Relaxed point defects in SeGaSi3 (R3m)

Each is one defect in a periodic cell, named by the atoms that it adds and removes. Nearby atoms may have rearranged, and its site needn't be the most stable one. Unless it was free, the lattice is the bulk crystal's, which may come from another functional.

One interstitial Si atom (Ga14Se14Si43, charge +1, atomic moments summing to 0.4 μB), relaxed in r2SCAN+rVV10:
71
Lattice="-7.6335 -6.6108 0 1.9084 -9.9162 0 0 -2.2036 17.3774" pbc="T T T"
Se -5.712 -9.922 0.014
Se -7.587 -6.608 0.03
Se -3.796 -6.629 0.022
Se -0.009 -6.623 0.034
Se -3.773 -13.179 0.14
Se -1.875 -9.979 0.106
Se -1.904 -3.277 0.131
Ga -5.791 -12.08 1.205
Ga -3.855 -8.814 1.179
Ga 0.08 -8.804 1.189
Ga -5.688 -5.562 1.194
Ga -1.909 -5.562 1.198
Ga 0.075 -2.171 1.208
Ga -1.885 -12.114 1.378
Si -5.728 -12.102 3.589
Si -3.809 -8.808 3.574
Si 0.008 -8.809 3.578
Si -5.714 -5.499 3.581
Si -1.9 -5.497 3.585
Si 0.017 -2.189 3.594
Si -1.899 -12.112 3.718
Si -5.724 -14.305 4.351
Si -3.837 -10.99 4.393
Si 0.024 -10.99 4.397
Si -5.718 -7.694 4.375
Si -1.909 -7.699 4.355
Si -3.816 -4.414 4.403
Si -0.004 -4.386 4.374
Si -5.719 -14.325 6.706
Si -3.824 -11.01 6.738
Si 0.013 -11.013 6.74
Si -5.719 -7.714 6.73
Si -1.908 -7.717 6.71
Si -3.814 -4.418 6.747
Si -0.002 -4.409 6.731
Si -5.723 -16.514 7.508
Si -3.824 -13.214 7.503
Si -5.738 -9.906 7.522
Si -1.912 -9.908 7.505
Si -3.816 -6.616 7.518
Si -0.003 -6.614 7.494
Si -1.912 -3.298 7.516
Si -0.002 -6.628 9.839
Si -5.729 -16.527 9.851
Si -3.834 -13.222 9.856
Si -5.734 -9.92 9.866
Si -1.911 -9.918 9.857
Si -3.821 -6.622 9.863
Si -1.904 -3.308 9.863
Si -3.831 -15.421 10.624
Si -5.752 -12.117 10.636
Si -1.923 -12.121 10.618
Si -3.827 -8.815 10.643
Si -0.008 -8.815 10.646
Si -1.912 -5.514 10.612
Si -0.006 -2.189 10.639
Ga -3.874 -15.454 13.002
Ga -5.825 -12.12 13.032
Ga -1.911 -12.108 13.002
Ga -3.806 -8.922 13.041
Ga 0.005 -8.83 13.044
Ga -1.889 -5.55 12.994
Ga 0.077 -2.19 13.033
Se -0.005 -13.25 14.14
Se -5.722 -16.531 14.205
Se -3.81 -13.239 14.151
Se -1.878 -9.95 14.198
Se -5.712 -9.934 14.207
Se -3.832 -6.619 14.153
Se -0.032 -6.626 14.205
Si -1.904 -14.387 15.754

One interstitial Si atom (Ga14Se14Si43, charge -1, atomic moments summing to 0.6 μB), relaxed in r2SCAN+rVV10:
71
Lattice="-7.6335 -6.6108 0 1.9084 -9.9162 0 0 -2.2036 17.3774" pbc="T T T"
Se -5.78 -9.979 0.112
Se -1.985 -9.928 0.11
Se -0.036 -6.616 0.117
Se -1.969 -3.354 0.116
Se -3.816 -13.262 0.185
Se -3.845 -6.624 0.179
Si -5.73 -16.54 0.634
Ga -5.749 -12.157 1.239
Ga -1.941 -12.12 1.249
Ga -3.895 -8.839 1.225
Ga -0.099 -8.814 1.236
Ga -0.063 -2.293 1.248
Ga -1.939 -5.532 1.253
Ga -5.716 -5.505 1.411
Si -5.746 -12.145 3.63
Si -1.915 -12.12 3.638
Si -3.848 -8.826 3.612
Si -0.042 -8.808 3.628
Si -1.91 -5.518 3.642
Si -0.018 -2.251 3.634
Si -5.668 -5.481 3.757
Si -5.748 -14.338 4.417
Si -3.85 -11.021 4.395
Si -0.011 -11.012 4.399
Si -5.756 -7.719 4.414
Si -1.951 -7.717 4.416
Si -0.013 -4.421 4.446
Si -3.78 -4.377 4.48
Si -3.85 -11.032 6.738
Si -0.013 -11.033 6.744
Si -1.946 -7.73 6.746
Si -5.753 -14.345 6.757
Si -5.753 -7.736 6.756
Si -3.795 -4.402 6.799
Si -0.018 -4.424 6.78
Si -3.838 -13.231 7.508
Si -1.941 -9.935 7.505
Si -3.849 -6.617 7.527
Si -0.044 -6.623 7.522
Si -5.755 -16.542 7.554
Si -5.755 -9.925 7.569
Si -1.911 -3.294 7.589
Si -3.84 -13.252 9.836
Si -1.948 -9.949 9.835
Si -0.057 -6.633 9.844
Si -5.759 -16.559 9.904
Si -5.766 -9.942 9.919
Si -3.848 -6.635 9.854
Si -1.927 -3.307 9.925
Si -3.843 -15.436 10.633
Si -5.768 -12.178 10.604
Si -3.839 -8.827 10.632
Si -0.066 -8.821 10.605
Si -1.964 -12.127 10.653
Si -1.96 -5.523 10.655
Si -0.037 -2.214 10.751
Ga -3.805 -15.412 13.01
Ga -5.75 -12.284 12.966
Ga -1.983 -12.118 13.042
Ga -3.773 -8.844 13.007
Ga -0.122 -8.738 12.968
Ga -2 -5.532 13.044
Ga -0.063 -2.226 13.177
Se -5.816 -16.358 14.009
Se -5.628 -10.093 13.976
Se -3.845 -13.26 14.185
Se -0.125 -13.267 14.175
Se -1.903 -9.92 14.185
Se -3.873 -6.675 14.185
Se -0.066 -6.596 14.168
Se -7.018 -8.51 15.918

One interstitial Se atom (Ga14Se15Si42, charge +2), relaxed in r2SCAN+rVV10:
71
Lattice="-7.6335 -6.6108 0 1.9084 -9.9162 0 0 -2.2036 17.3774" pbc="T T T"
Se -5.715 -9.77 0.039
Se -3.844 -6.498 0.024
Se 0.005 -6.461 0.047
Se -5.722 -16.35 0.053
Se -3.736 -13.006 0.196
Se -1.994 -3.098 0.185
Se -1.896 -9.626 0.304
Ga -5.793 -11.92 1.205
Ga -5.703 -5.413 1.194
Ga -1.95 -5.445 1.168
Ga 0.064 -1.998 1.178
Ga -3.888 -8.622 1.278
Ga 0.068 -8.593 1.286
Ga -1.914 -11.816 1.424
Si -5.712 -12.061 3.603
Si -3.839 -8.73 3.639
Si 0.03 -8.729 3.641
Si -5.726 -5.431 3.597
Si -1.914 -5.434 3.568
Si -0.007 -2.139 3.578
Si -1.91 -12.033 3.747
Si -0.009 -4.344 4.34
Si -5.712 -14.249 4.406
Si -3.849 -10.928 4.418
Si 0.024 -10.934 4.401
Si -5.752 -7.634 4.384
Si -1.913 -7.636 4.359
Si -3.82 -4.351 4.391
Si 0.022 -11.021 6.735
Si -5.74 -7.71 6.741
Si -1.901 -7.704 6.706
Si -3.816 -4.424 6.74
Si -0.006 -4.418 6.698
Si -5.707 -14.326 6.752
Si -3.833 -11.01 6.756
Si -5.731 -16.532 7.535
Si -3.814 -13.22 7.518
Si -5.76 -9.921 7.505
Si -1.901 -9.912 7.465
Si -3.822 -6.631 7.499
Si 0.004 -6.616 7.494
Si -1.908 -3.315 7.497
Si -1.888 -9.994 9.799
Si -3.814 -6.727 9.839
Si 0.007 -6.704 9.84
Si -1.907 -3.403 9.847
Si -5.729 -16.607 9.882
Si -3.806 -13.306 9.86
Si -5.747 -10.011 9.858
Si -3.808 -15.518 10.601
Si -5.726 -12.217 10.632
Si -1.903 -12.184 10.579
Si -3.818 -8.944 10.571
Si -0.012 -8.893 10.643
Si -1.912 -5.613 10.592
Si -0.023 -2.292 10.644
Ga -1.881 -12.19 12.946
Ga -3.782 -9.092 12.934
Ga -3.783 -15.66 12.968
Ga -5.851 -12.216 13.048
Ga 0.006 -8.947 13.043
Ga -1.923 -5.772 12.962
Ga 0.108 -2.283 13.064
Se -3.807 -6.948 14.027
Se -3.738 -13.422 14.066
Se -1.935 -3.53 14.058
Se -5.691 -16.638 14.193
Se -5.683 -10.069 14.199
Se -1.867 -10.089 14.185
Se -0.025 -6.76 14.219
Se -1.87 -14.301 15.748

One interstitial Se atom (Ga14Se15Si42, charge -2), loosely relaxed in r2SCAN+rVV10:
71
Lattice="-7.6335 -6.6108 0 1.9084 -9.9162 0 0 -2.2036 17.3774" pbc="T T T"
Se -5.568 -9.902 0.136
Se 0.007 -6.613 0.085
Se -3.856 -6.518 0.131
Se -0.022 -0.103 0.132
Se -1.622 -3.442 0.248
Se -4.049 -13.347 0.258
Se -1.867 -9.635 0.272
Ga -1.88 -12.106 0.895
Ga -5.814 -12.094 1.276
Ga -3.79 -8.662 1.303
Ga 0.096 -8.74 1.284
Ga -5.835 -5.576 1.289
Ga -1.866 -5.586 1.271
Ga 0.167 -2.269 1.299
Si -1.887 -12.124 3.378
Si -5.746 -12.097 3.635
Si 0.046 -8.795 3.646
Si -5.726 -5.529 3.648
Si -1.899 -5.54 3.632
Si -3.816 -8.783 3.657
Si 0.052 -2.197 3.657
Si -3.778 -11.027 4.304
Si -0.012 -11.032 4.314
Si -3.814 -4.367 4.32
Si -5.707 -14.291 4.424
Si -1.892 -7.717 4.427
Si -0.02 -4.397 4.42
Si -5.716 -7.693 4.475
Si -5.712 -14.308 6.749
Si -3.789 -11.036 6.659
Si 0.001 -11.035 6.668
Si -3.81 -4.395 6.681
Si -0.014 -4.415 6.743
Si -5.718 -7.705 6.783
Si -1.902 -7.727 6.752
Si -5.75 -16.513 7.496
Si -3.802 -13.209 7.515
Si -5.713 -9.932 7.451
Si -1.898 -9.937 7.491
Si -3.809 -6.586 7.518
Si -0.011 -6.613 7.528
Si -1.924 -3.296 7.517
Si -5.742 -16.516 9.826
Si -1.902 -9.955 9.825
Si -5.729 -9.947 9.761
Si -3.822 -13.22 9.857
Si -3.823 -6.615 9.86
Si -0.027 -6.63 9.854
Si -1.912 -3.311 9.861
Si -3.832 -8.859 10.545
Si -3.838 -15.42 10.637
Si -5.771 -12.112 10.588
Si -0.027 -8.824 10.642
Si 0.028 -2.191 10.553
Si -1.921 -12.127 10.666
Si -1.926 -5.508 10.664
Ga -3.856 -8.89 12.908
Ga 0.026 -2.197 12.927
Ga -3.847 -15.422 13.035
Ga -5.772 -12.125 12.956
Ga -0.028 -8.823 13.039
Ga -1.914 -12.121 13.058
Ga -1.941 -5.519 13.064
Se -5.731 -16.535 14.125
Se -3.882 -13.193 14.129
Se 0.069 -13.185 14.113
Se -5.736 -9.935 14.09
Se -1.934 -9.922 14.14
Se -3.852 -6.747 14.057
Se -0.021 -6.617 14.146
Se -1.888 -14.375 15.851

One interstitial Se atom (Ga14Se15Si42, charge +1, atomic moments summing to 1.9 μB), relaxed in r2SCAN+rVV10:
71
Lattice="-7.6335 -6.6108 0 1.9084 -9.9162 0 0 -2.2036 17.3774" pbc="T T T"
Se -5.711 -9.912 0.06
Se -7.612 -6.618 0.062
Se -3.81 -6.611 0.06
Se 0.007 -6.62 0.066
Se -1.892 -9.891 0.25
Se -3.834 -13.231 0.251
Se -1.874 -3.323 0.259
Ga -5.791 -12.076 1.241
Ga -3.866 -8.774 1.236
Ga 0.078 -8.78 1.242
Ga -5.718 -5.574 1.24
Ga -1.902 -5.589 1.243
Ga 0.074 -2.169 1.243
Ga -1.908 -12.113 1.371
Si -5.73 -12.112 3.618
Si -3.819 -8.805 3.616
Si 0.016 -8.807 3.617
Si -5.719 -5.516 3.618
Si -1.903 -5.519 3.619
Si 0.022 -2.201 3.621
Si -1.902 -12.121 3.712
Si -5.719 -14.31 4.383
Si -3.834 -10.998 4.395
Si 0.019 -11.002 4.391
Si -5.724 -7.701 4.41
Si -1.909 -7.712 4.384
Si -3.818 -4.419 4.408
Si -0.009 -4.398 4.388
Si -5.719 -14.323 6.723
Si -3.82 -11.016 6.733
Si 0.014 -11.018 6.727
Si -5.724 -7.713 6.749
Si -1.907 -7.72 6.723
Si -3.814 -4.421 6.749
Si -0.003 -4.413 6.73
Si -5.731 -16.516 7.506
Si -3.823 -13.216 7.505
Si -5.735 -9.915 7.499
Si -1.906 -9.915 7.491
Si -3.818 -6.619 7.518
Si -0.004 -6.615 7.492
Si -1.911 -3.299 7.507
Si -5.734 -16.524 9.84
Si -3.826 -13.225 9.846
Si -5.729 -9.932 9.834
Si -1.896 -9.927 9.83
Si -0.005 -6.638 9.828
Si -1.902 -3.312 9.848
Si -3.819 -6.635 9.856
Si -3.829 -15.427 10.595
Si -5.756 -12.124 10.604
Si -1.916 -12.119 10.594
Si -3.819 -8.843 10.598
Si -0.011 -8.818 10.644
Si -1.91 -5.519 10.589
Si 0.006 -2.192 10.599
Ga -3.86 -15.433 12.966
Ga -5.843 -12.087 12.99
Ga -1.908 -12.084 12.965
Ga -3.807 -8.945 12.98
Ga -0.005 -8.819 13.043
Ga -7.531 -8.745 12.98
Ga -1.875 -5.546 12.959
Se -3.864 -13.193 14.038
Se 0.066 -13.203 14.009
Se -3.82 -6.685 14.01
Se -5.704 -16.509 14.179
Se -1.889 -9.95 14.183
Se -5.718 -9.925 14.171
Se -0.03 -6.619 14.193
Se -1.865 -14.349 15.713

One interstitial Se atom (Ga14Se15Si42, charge -1, atomic moments summing to 0.6 μB), loosely relaxed in r2SCAN+rVV10:
71
Lattice="-7.6335 -6.6108 0 1.9084 -9.9162 0 0 -2.2036 17.3774" pbc="T T T"
Se 1.904 -9.928 0.119
Se -5.578 -9.842 0.117
Se 0.001 -6.553 0.077
Se -3.837 -6.479 0.104
Se -4.025 -13.234 0.273
Se -1.85 -9.619 0.258
Se -1.618 -3.332 0.272
Ga -1.86 -12.028 1
Ga -5.841 -12.011 1.278
Ga 0.095 -8.683 1.285
Ga -3.784 -8.633 1.288
Ga -5.788 -5.517 1.264
Ga -1.874 -5.519 1.254
Ga 0.198 -2.164 1.303
Si -1.886 -12.087 3.446
Si -5.743 -12.067 3.639
Si -3.809 -8.756 3.646
Si 0.045 -8.767 3.645
Si -5.719 -5.489 3.633
Si -1.899 -5.498 3.621
Si 0.058 -2.161 3.659
Si -3.788 -10.989 4.326
Si 0 -10.997 4.33
Si -3.812 -4.344 4.336
Si -5.705 -14.267 4.416
Si -1.891 -7.683 4.413
Si -0.019 -4.365 4.412
Si -5.706 -7.66 4.461
Si -5.709 -14.312 6.745
Si -3.798 -11.027 6.679
Si 0.005 -11.03 6.678
Si -1.902 -7.72 6.741
Si -3.813 -4.395 6.693
Si -0.017 -4.411 6.739
Si -5.715 -7.702 6.774
Si -5.745 -16.519 7.498
Si -3.807 -13.21 7.514
Si -5.727 -9.927 7.465
Si -1.899 -9.931 7.484
Si -3.809 -6.59 7.514
Si -0.006 -6.613 7.515
Si -1.924 -3.295 7.515
Si -5.747 -16.549 9.832
Si -5.74 -9.969 9.784
Si -1.9 -9.977 9.818
Si -0.022 -6.658 9.844
Si -3.822 -13.25 9.855
Si -3.821 -6.645 9.851
Si -1.918 -3.339 9.858
Si -3.83 -8.886 10.538
Si -3.839 -15.456 10.617
Si -5.765 -12.146 10.591
Si -0.027 -8.85 10.641
Si -1.924 -5.54 10.64
Si 0.006 -2.223 10.583
Si -1.923 -12.153 10.652
Ga -3.843 -8.977 12.896
Ga -3.857 -15.508 13.004
Ga -5.808 -12.171 12.965
Ga -1.929 -12.179 13.043
Ga -0.028 -8.879 13.036
Ga -1.945 -5.593 13.027
Ga 0.041 -2.255 12.967
Se -3.852 -6.832 14.01
Se -5.74 -16.596 14.147
Se -3.902 -13.268 14.086
Se 0.038 -13.271 14.107
Se -5.723 -9.992 14.118
Se -1.931 -9.986 14.142
Se -0.034 -6.672 14.153
Se -1.925 -14.476 15.905

Ga in place of one Se atom (Ga15Se13Si42, charge +1), relaxed in r2SCAN+rVV10:
70
Lattice="-7.6335 -6.6108 0 1.9084 -9.9162 0 0 -2.2036 17.3774" pbc="T T T"
Se -3.785 -13.259 0.024
Se -2.053 -9.958 0.002
Se -3.667 -6.653 0.004
Se 0.017 -6.619 0.041
Se -5.767 -9.95 0.114
Se -1.891 -3.298 0.08
Ga -5.729 -16.444 0.325
Ga -0.171 -8.894 1.091
Ga -5.543 -5.587 1.091
Ga -5.697 -12.216 1.178
Ga -1.927 -12.125 1.18
Ga -3.857 -8.824 1.196
Ga -1.848 -5.543 1.195
Ga -0.014 -2.345 1.273
Si -0.041 -8.802 3.522
Si -5.7 -5.505 3.516
Si -5.707 -12.126 3.57
Si -1.912 -12.115 3.571
Si -3.822 -8.806 3.586
Si -1.911 -5.505 3.583
Si -0.004 -2.149 3.663
Si -5.738 -14.344 4.3
Si 0.005 -4.404 4.328
Si -3.821 -11.006 4.366
Si -0.037 -10.979 4.378
Si -5.71 -7.676 4.387
Si -1.924 -7.702 4.381
Si -3.821 -4.391 4.363
Si -5.725 -14.331 6.672
Si -3.814 -11.017 6.724
Si -0.009 -11.003 6.731
Si -5.718 -7.699 6.741
Si -1.914 -7.705 6.736
Si -3.819 -4.402 6.717
Si 0.005 -4.385 6.716
Si -5.733 -16.515 7.508
Si -3.832 -13.222 7.498
Si -5.724 -9.904 7.508
Si -1.921 -9.904 7.527
Si -3.82 -6.591 7.53
Si 0.003 -6.603 7.481
Si -1.917 -3.291 7.502
Si -5.727 -16.523 9.861
Si -3.826 -13.229 9.858
Si -5.728 -9.921 9.868
Si -1.915 -9.919 9.881
Si -3.822 -6.608 9.885
Si 0.003 -6.604 9.855
Si -1.912 -3.31 9.86
Si -1.922 -12.124 10.646
Si -0.007 -8.805 10.64
Si -1.911 -5.503 10.65
Si -0.012 -2.197 10.634
Si -3.833 -15.421 10.663
Si -5.733 -12.116 10.652
Si -3.831 -8.809 10.657
Ga -0.009 -2.199 13.035
Ga -3.824 -15.422 13.068
Ga -5.74 -12.115 13.06
Ga -1.911 -12.119 13.051
Ga -3.832 -8.807 13.062
Ga -0.002 -8.8 13.052
Ga -1.904 -5.501 13.057
Se -5.729 -16.544 14.195
Se -3.818 -13.217 14.182
Se 0.016 -13.212 14.195
Se -5.741 -9.909 14.199
Se -1.901 -9.914 14.169
Se -3.805 -6.606 14.184
Se 0.001 -6.612 14.198

Si in place of one Se atom (Ga14Se13Si43, charge -2), relaxed in r2SCAN+rVV10:
70
Lattice="-7.6335 -6.6108 0 1.9084 -9.9162 0 0 -2.2036 17.3774" pbc="T T T"
Se -0.021 -6.605 0.038
Se -0.001 -0.023 0.049
Se -3.798 -13.208 0.051
Se -5.728 -9.916 0.057
Se -1.915 -9.919 0.057
Se -3.807 -6.614 0.055
Se -1.903 -3.301 0.073
Ga -5.736 -12.124 1.161
Ga -1.908 -12.115 1.203
Ga -3.826 -8.811 1.184
Ga -0.005 -8.809 1.159
Ga -5.729 -5.503 1.155
Ga -1.908 -5.503 1.198
Ga -0.002 -2.199 1.2
Si -5.723 -12.125 3.559
Si -1.902 -12.116 3.588
Si -3.816 -8.813 3.573
Si 0.003 -8.814 3.556
Si -5.728 -5.505 3.551
Si -1.911 -5.509 3.584
Si 0.003 -2.208 3.584
Si -5.732 -14.318 4.364
Si -3.828 -11.009 4.37
Si -0.001 -11.003 4.372
Si -5.731 -7.698 4.364
Si -1.912 -7.707 4.37
Si -3.83 -4.399 4.369
Si -0.003 -4.405 4.372
Si -5.725 -14.333 6.718
Si -3.823 -11.018 6.724
Si 0.004 -11.012 6.721
Si -5.731 -7.709 6.716
Si -1.912 -7.715 6.722
Si -3.821 -4.409 6.718
Si -0.001 -4.414 6.722
Si -5.732 -16.522 7.54
Si -3.827 -13.218 7.519
Si -5.739 -9.906 7.523
Si -1.916 -9.912 7.523
Si -3.83 -6.605 7.522
Si -0.006 -6.613 7.521
Si -1.917 -3.296 7.513
Si -5.731 -16.534 9.888
Si -3.823 -13.246 9.87
Si -5.749 -9.917 9.876
Si -1.905 -9.918 9.872
Si -3.84 -6.611 9.872
Si -0.008 -6.639 9.871
Si -1.904 -3.304 9.865
Si -5.739 -12.123 10.642
Si -1.924 -12.121 10.646
Si -3.833 -8.815 10.645
Si -1.924 -5.509 10.634
Si -3.832 -15.423 10.715
Si -0.017 -8.817 10.71
Si -0.021 -2.203 10.715
Ga -5.727 -12.103 13.048
Ga -3.83 -8.818 13.05
Ga -1.921 -5.496 13.031
Ga -1.925 -12.099 13.052
Ga 0.186 -8.901 13.148
Ga -4.002 -15.529 13.156
Ga -0.027 -1.975 13.155
Se -3.808 -13.203 14.135
Se -0.03 -13.235 14.135
Se -5.724 -9.93 14.138
Se -1.918 -9.894 14.136
Se -3.783 -6.627 14.135
Se -0.007 -6.563 14.13
Si -5.725 -16.516 14.469

Si in place of one Se atom (Ga14Se13Si43, charge -1, atomic moments summing to 0.4 μB), relaxed in r2SCAN+rVV10:
70
Lattice="-7.6335 -6.6108 0 1.9084 -9.9162 0 0 -2.2036 17.3774" pbc="T T T"
Se -5.723 -16.529 0.051
Se -3.816 -13.222 0.056
Se -5.724 -9.922 0.056
Se -1.914 -9.914 0.061
Se -3.811 -6.623 0.056
Se -0.001 -6.615 0.051
Se -1.905 -3.304 0.058
Ga -5.733 -12.119 1.185
Ga -1.908 -12.113 1.187
Ga -3.829 -8.816 1.195
Ga -0.005 -8.814 1.181
Ga -5.722 -5.51 1.176
Ga -1.913 -5.503 1.182
Ga -0.001 -2.202 1.184
Si -5.724 -12.126 3.579
Si -1.911 -12.121 3.58
Si -3.817 -8.816 3.585
Si 0.002 -8.814 3.574
Si -5.728 -5.51 3.569
Si -1.906 -5.511 3.573
Si -0.001 -2.202 3.576
Si -5.732 -14.32 4.376
Si -3.826 -11.013 4.377
Si -0.008 -11.009 4.369
Si -5.735 -7.703 4.371
Si -1.914 -7.704 4.37
Si -3.825 -4.403 4.364
Si -0.006 -4.401 4.366
Si -5.727 -14.332 6.73
Si -3.82 -11.02 6.733
Si -0.001 -11.015 6.725
Si -5.735 -7.711 6.725
Si -1.912 -7.711 6.722
Si -3.817 -4.408 6.718
Si -0.003 -4.408 6.722
Si -5.736 -16.524 7.546
Si -3.824 -13.221 7.522
Si -5.739 -9.908 7.523
Si -1.916 -9.907 7.521
Si -3.832 -6.604 7.517
Si -0.008 -6.608 7.52
Si -1.916 -3.296 7.519
Si -5.733 -16.531 9.907
Si -3.817 -13.242 9.873
Si -5.746 -9.918 9.876
Si -1.908 -9.91 9.872
Si -3.837 -6.609 9.868
Si -0.007 -6.628 9.872
Si -1.906 -3.304 9.872
Si -5.735 -12.124 10.644
Si -1.92 -12.111 10.647
Si -3.836 -8.811 10.646
Si -1.925 -5.508 10.639
Si -3.826 -15.421 10.711
Si -0.02 -8.808 10.707
Si -0.017 -2.206 10.709
Ga -5.72 -12.123 13.044
Ga -1.911 -12.083 13.049
Ga -3.843 -8.811 13.048
Ga -1.922 -5.497 13.031
Ga 0.04 -8.811 13.145
Ga -3.86 -15.442 13.153
Ga -0.025 -2.152 13.152
Si -5.728 -16.522 14.128
Se -0.05 -13.254 14.172
Se -3.787 -13.174 14.168
Se -5.707 -9.959 14.165
Se -1.949 -9.892 14.169
Se -3.764 -6.629 14.169
Se -0.011 -6.538 14.167

Se in place of one Ga atom (Ga13Se15Si42, charge +1), loosely relaxed in r2SCAN+rVV10:
70
Lattice="-7.6335 -6.6108 0 1.9084 -9.9162 0 0 -2.2036 17.3774" pbc="T T T"
Se -5.714 -9.914 0.035
Se -3.812 -13.224 0.061
Se -1.907 -9.92 0.058
Se -7.617 -6.607 0.059
Se -3.806 -6.611 0.072
Se -0.005 -6.603 0.057
Se -1.902 -3.311 0.06
Ga -5.729 -12.107 1.172
Ga -1.911 -12.117 1.179
Ga -3.82 -8.815 1.188
Ga -0.001 -8.809 1.172
Ga -5.719 -5.505 1.192
Ga -1.907 -5.5 1.198
Ga 0.01 -2.201 1.171
Si -5.723 -12.115 3.564
Si -1.907 -12.117 3.572
Si -3.809 -8.814 3.583
Si 0.006 -8.812 3.569
Si -5.725 -5.508 3.588
Si -1.909 -5.504 3.593
Si 0.009 -2.207 3.565
Si 0.001 -11.013 4.342
Si -5.732 -14.306 4.357
Si -3.824 -11.012 4.359
Si -5.728 -7.711 4.36
Si -1.904 -7.702 4.365
Si -3.829 -4.391 4.366
Si 0 -4.398 4.361
Si -5.729 -14.318 6.716
Si -3.818 -11.019 6.715
Si 0.004 -11.02 6.696
Si -5.727 -7.717 6.716
Si -1.901 -7.712 6.725
Si -3.826 -4.398 6.729
Si 0.001 -4.408 6.718
Si -5.734 -16.518 7.488
Si -3.839 -13.206 7.528
Si -5.731 -9.917 7.515
Si -1.909 -9.918 7.488
Si -3.824 -6.603 7.489
Si 0 -6.596 7.528
Si -1.913 -3.297 7.497
Si -5.731 -16.526 9.832
Si -1.904 -9.937 9.831
Si -3.825 -6.616 9.834
Si -1.903 -3.311 9.847
Si -3.804 -13.237 9.903
Si -5.723 -9.893 9.878
Si -0.031 -6.627 9.898
Si -3.83 -15.446 10.648
Si -5.746 -12.104 10.643
Si -3.796 -8.808 10.625
Si -0.014 -8.834 10.641
Si -1.946 -5.499 10.647
Si -0.014 -2.183 10.637
Si -1.896 -12.119 10.654
Ga -3.81 -15.479 13.041
Ga -0.048 -8.881 13.032
Ga -3.732 -8.794 13.007
Ga -1.998 -5.489 13.044
Ga -0.013 -2.122 13.023
Ga -1.823 -12.153 13.05
Se -5.781 -12.079 13.117
Se -5.748 -16.484 14.197
Se 0.097 -13.224 14.195
Se -1.908 -9.972 14.201
Se -5.678 -9.69 14.19
Se -3.849 -6.652 14.21
Se -0.212 -6.711 14.199
Se -3.553 -13.371 14.253

Se in place of one Ga atom (Ga13Se15Si42, charge -1), relaxed in r2SCAN+rVV10:
70
Lattice="-7.6335 -6.6108 0 1.9084 -9.9162 0 0 -2.2036 17.3774" pbc="T T T"
Se -5.717 -9.919 0.029
Se -5.716 -16.52 0.069
Se -3.807 -13.233 0.054
Se -1.88 -9.911 0.054
Se -3.78 -6.602 0.077
Se 0.013 -6.606 0.06
Se -1.886 -3.307 0.055
Ga -5.714 -12.108 1.174
Ga -1.904 -12.117 1.164
Ga -3.81 -8.818 1.16
Ga 0.006 -8.805 1.195
Ga -5.712 -5.504 1.186
Ga -1.887 -5.496 1.203
Ga 0.017 -2.199 1.176
Si -5.716 -12.126 3.565
Si -1.898 -12.128 3.561
Si -3.811 -8.828 3.55
Si 0.01 -8.818 3.581
Si -5.709 -5.514 3.575
Si -1.899 -5.513 3.59
Si 0.01 -2.209 3.566
Si -5.718 -14.321 4.363
Si -3.814 -11.021 4.355
Si 0.001 -11.018 4.361
Si -5.719 -7.715 4.353
Si -1.918 -7.72 4.355
Si -3.814 -4.4 4.378
Si 0.005 -4.401 4.366
Si -5.718 -14.341 6.715
Si -3.815 -11.042 6.707
Si 0.004 -11.03 6.715
Si -5.72 -7.728 6.702
Si -1.93 -7.741 6.702
Si -3.812 -4.414 6.734
Si 0 -4.416 6.716
Si -5.721 -16.539 7.508
Si -3.826 -13.229 7.532
Si -5.722 -9.925 7.505
Si -1.921 -9.936 7.511
Si -3.829 -6.62 7.517
Si -0.024 -6.631 7.463
Si -1.906 -3.302 7.532
Si -0.063 -6.669 9.796
Si -5.705 -16.559 9.856
Si -3.81 -13.26 9.894
Si -1.928 -9.967 9.861
Si -5.723 -9.935 9.856
Si -3.835 -6.643 9.87
Si -1.893 -3.313 9.886
Si -5.799 -12.176 10.539
Si -0.014 -8.861 10.596
Si -1.932 -5.522 10.635
Si -3.825 -15.447 10.699
Si -1.912 -12.148 10.701
Si -3.82 -8.839 10.686
Si 0.022 -2.211 10.694
Se -6.269 -11.808 12.796
Ga -0.017 -8.923 12.978
Ga -1.962 -5.459 13.027
Ga -3.799 -15.329 13.116
Ga -1.916 -12.193 13.119
Ga -7.482 -8.789 13.108
Ga -3.798 -8.775 13.101
Se -0.12 -6.724 14.049
Se -5.739 -16.452 14.164
Se 0.128 -13.202 14.152
Se -1.879 -9.945 14.167
Se -3.783 -6.57 14.162
Se -3.613 -13.298 14.334
Se -5.611 -9.483 14.467
